Relaxed structures: I4/m Hf5Te4(110) on Fm-3m Au(111)

3 cells of Hf5Te4(110) on 12 of Au(111), with [1-11] along [2-31]; the film is strained by +5.0% and −2.0% in the plane and −0.9% along its normal. The learned potential PET-MAD placed the film on the substrate, for up to three pairs of terminations. DFT then relaxed up to 6 Å on each side of the interface, with the rest of the substrate held and the rest of the film rigid, and the same atoms of each slab alone.

The interface (60 Au, 30 Hf and 24 Te atoms), relaxed in r2SCAN+rVV10:
114
Lattice="-1.4537 7.5535 0 -11.6294 0 0 0 0 38.4" pbc="T T F"
Au -11.628 1.676 6.911
Au -8.721 1.676 6.911
Au -5.813 1.676 6.911
Au -2.906 1.676 6.911
Au -10.174 4.194 6.911
Au -7.267 4.194 6.911
Au -4.359 4.194 6.911
Au -1.452 4.194 6.911
Au -11.628 6.712 6.911
Au -8.721 6.712 6.911
Au -5.813 6.712 6.911
Au -2.906 6.712 6.911
Au -10.176 2.514 9.338
Au -7.268 2.514 9.338
Au -4.361 2.514 9.338
Au -1.454 2.514 9.338
Au -11.629 5.032 9.338
Au -8.722 5.032 9.338
Au -5.814 5.032 9.338
Au -2.907 5.032 9.338
Au -10.176 7.55 9.338
Au -7.268 7.55 9.338
Au -4.361 7.55 9.338
Au -1.453 7.55 9.338
Au -10.176 0.839 11.71
Au -7.268 0.839 11.71
Au -4.361 0.839 11.71
Au -1.454 0.839 11.71
Au -11.629 3.357 11.71
Au -8.722 3.357 11.71
Au -5.815 3.357 11.71
Au -2.907 3.357 11.71
Au -10.176 5.875 11.71
Au -7.268 5.875 11.71
Au -4.361 5.875 11.71
Au -1.454 5.875 11.71
Au -4.36 4.196 14.043
Au -11.636 6.728 14.027
Au -8.704 6.693 14.032
Au -11.61 1.721 14.08
Au -8.709 1.705 14.093
Au -5.828 1.704 14.088
Au -2.915 1.717 14.094
Au -10.176 4.176 14.083
Au -7.265 4.171 14.071
Au -1.457 4.199 14.052
Au -5.793 6.752 14.065
Au -2.924 6.788 14.064
Au -5.773 0.001 16.406
Au -0.032 0.091 16.43
Au -8.695 4.897 16.45
Au -11.594 5.039 16.419
Au -5.833 5.054 16.393
Au -2.925 5.136 16.35
Au -10.167 7.501 16.355
Au -2.904 0.294 16.619
Au -4.406 2.692 16.604
Au -1.401 2.692 16.606
Au -10.13 2.473 16.741
Au -7.262 2.415 16.825
Hf -1.13 1.027 18.904
Hf -8.791 1.087 18.93
Hf -4.916 1.072 18.876
Te -8.419 6.348 19.061
Te -4.559 6.305 19.076
Te -12.275 6.366 19.058
Te -10.714 3.076 19.795
Te -6.803 3.09 19.81
Te -2.935 3.098 19.789
Hf -10.376 5.682 21.114
Hf -6.5 5.69 21.106
Hf -2.607 5.703 21.088
Hf -10.767 0.568 21.49
Hf -6.877 0.568 21.488
Hf -3.019 0.569 21.481
Hf -8.755 2.949 21.917
Hf -4.865 2.959 21.932
Hf -1 2.957 21.938
Te -8.422 5.566 23.248
Te -4.537 5.574 23.244
Te -12.301 5.57 23.25
Hf -8.836 0.118 23.872
Hf -4.96 0.118 23.872
Hf -1.083 0.118 23.872
Te -10.717 2.296 24.016
Te -6.84 2.296 24.016
Te -2.964 2.296 24.016
Te -10.345 6.352 26.449
Te -6.468 6.352 26.449
Te -2.592 6.352 26.449
Hf -10.773 0.976 26.594
Hf -6.897 0.976 26.594
Hf -3.02 0.976 26.594
Te -8.759 3.085 27.246
Te -4.883 3.085 27.246
Te -1.006 3.085 27.246
Hf -12.295 5.692 28.547
Hf -8.419 5.692 28.547
Hf -4.542 5.692 28.547
Hf -8.832 0.547 28.919
Hf -4.955 0.547 28.919
Hf -1.079 0.547 28.919
Hf -10.701 2.966 29.433
Hf -6.824 2.966 29.433
Hf -2.948 2.966 29.433
Te -10.348 5.539 30.759
Te -6.471 5.539 30.759
Te -2.595 5.539 30.759
Hf -10.776 0.113 31.065
Hf -6.899 0.113 31.065
Hf -3.023 0.113 31.065
Te -8.792 2.223 31.515
Te -4.916 2.223 31.515
Te -1.039 2.223 31.515

The strained slab of I4/m Hf5Te4(110) alone (30 Hf and 24 Te atoms), relaxed in r2SCAN+rVV10:
54
Lattice="-1.4537 7.5535 0 -11.6294 0 0 0 0 25.6" pbc="T T F"
Te -12.26 6.465 6.519
Te -8.384 6.465 6.518
Te -4.508 6.465 6.519
Hf -8.828 1.017 6.975
Hf -4.951 1.018 6.975
Hf -1.076 1.017 6.976
Te -10.698 3.131 7.283
Te -6.822 3.131 7.283
Te -2.945 3.131 7.283
Hf -10.362 5.679 8.592
Hf -6.487 5.678 8.592
Hf -2.609 5.679 8.592
Hf -10.765 0.598 9.115
Hf -6.889 0.598 9.114
Hf -3.013 0.598 9.115
Hf -8.741 3.014 9.477
Hf -4.865 3.014 9.478
Hf -0.988 3.014 9.478
Te -12.296 5.605 10.76
Te -8.42 5.605 10.761
Te -4.543 5.605 10.76
Hf -8.829 0.158 11.442
Hf -4.952 0.158 11.442
Hf -1.076 0.158 11.442
Te -10.71 2.336 11.587
Te -6.833 2.336 11.587
Te -2.957 2.336 11.587
Te -10.337 6.393 14.019
Te -6.461 6.393 14.019
Te -2.585 6.393 14.019
Hf -10.766 1.016 14.164
Hf -6.89 1.016 14.164
Hf -3.013 1.016 14.164
Te -8.752 3.125 14.816
Te -4.876 3.125 14.816
Te -0.999 3.125 14.816
Hf -12.288 5.732 16.117
Hf -8.412 5.732 16.117
Hf -4.535 5.732 16.117
Hf -8.825 0.587 16.49
Hf -4.948 0.587 16.49
Hf -1.072 0.587 16.49
Hf -10.694 3.006 17.003
Hf -6.817 3.006 17.003
Hf -2.941 3.006 17.003
Te -10.341 5.579 18.329
Te -6.464 5.579 18.329
Te -2.588 5.579 18.329
Hf -10.768 0.153 18.636
Hf -6.892 0.153 18.636
Hf -3.016 0.153 18.636
Te -8.785 2.263 19.085
Te -4.909 2.263 19.085
Te -1.032 2.263 19.085
